RuCu11 (C2/m)

RuCu11 was built from RhCu11 (C2/m; itself a constructed crystal) by replacing Rh by Ru.

We optimised the atoms and lattice with plane-wave r2SCAN, keeping the symmetry. For comparison we relaxed it with the hybrid HSE06 and PBEsol.

Computing times, on virtual CPUs of a shared AMD EPYC server
Method | k-points | One run
r2SCAN | 6×6×7 | 2.4 min on 1 CPU
PBEsol | 6×6×7 | 98 s on 1 CPU
r2SCAN+rVV10 | 6×6×7 | 77 s on 1 CPU
HSE06 | 6×6×7 | 2.1 min on 8 CPUs
One run is the wall time to compute the 12-atom cell from scratch, at fixed geometry with those k-points, plus any analysis of its bands, orbitals and charges, which differs between methods.

HSE06 tends to make a metal's bands too wide and its moments too large, so a GGA is often nearer to measurement. The density of states is a broadened average over interpolated bands, and can be 20% or more from the value at the Fermi level itself.

The crystal is monoclinic (C2/m). Its primitive cell in fractional coordinates:
a, b, c = 5.748, 5.748, 4.353 Å; α, β, γ = 98.69°, 98.69°, 84.61°
Cu 0.5 0.5 0.5
Cu 0.6649 0.3351 0
Cu 0.3351 0.6649 0
Cu 0.831 0.169 0.5
Cu 0.169 0.831 0.5
Cu 0.251 0.251 0.7458
Cu 0.749 0.749 0.2542
Cu 0.9146 0.5792 0.7503
Cu 0.0854 0.4208 0.2497
Cu 0.4208 0.0854 0.2497
Cu 0.5792 0.9146 0.7503
Ru 0 0 0

At 0 K, PBEsol finds no imaginary vibration at the zone centre. In r2SCAN it is unstable against its elements.

Property | Method and value
Formation energy (eV/atom) | r2SCAN gives 0.085, HSE06 gives 0.102, PBEsol gives 0.088
Volume per atom (Å³) | r2SCAN gives 11.68, HSE06 gives 12.11, PBEsol gives 11.55
Bulk modulus (GPa) | r2SCAN gives 173, PBEsol gives 179
Density of states within 0.4 eV of E_F (states/eV per atom) | r2SCAN gives 0.45, HSE06 gives 0.29, PBEsol gives 0.48
Shear modulus (GPa) | r2SCAN gives 56, PBEsol gives 59
Debye temperature from elasticity (K) | r2SCAN gives 358, PBEsol gives 367

It has no band gap in r2SCAN, and the states at the Fermi level are mainly Ru d and Cu d. It has none in HSE06 either.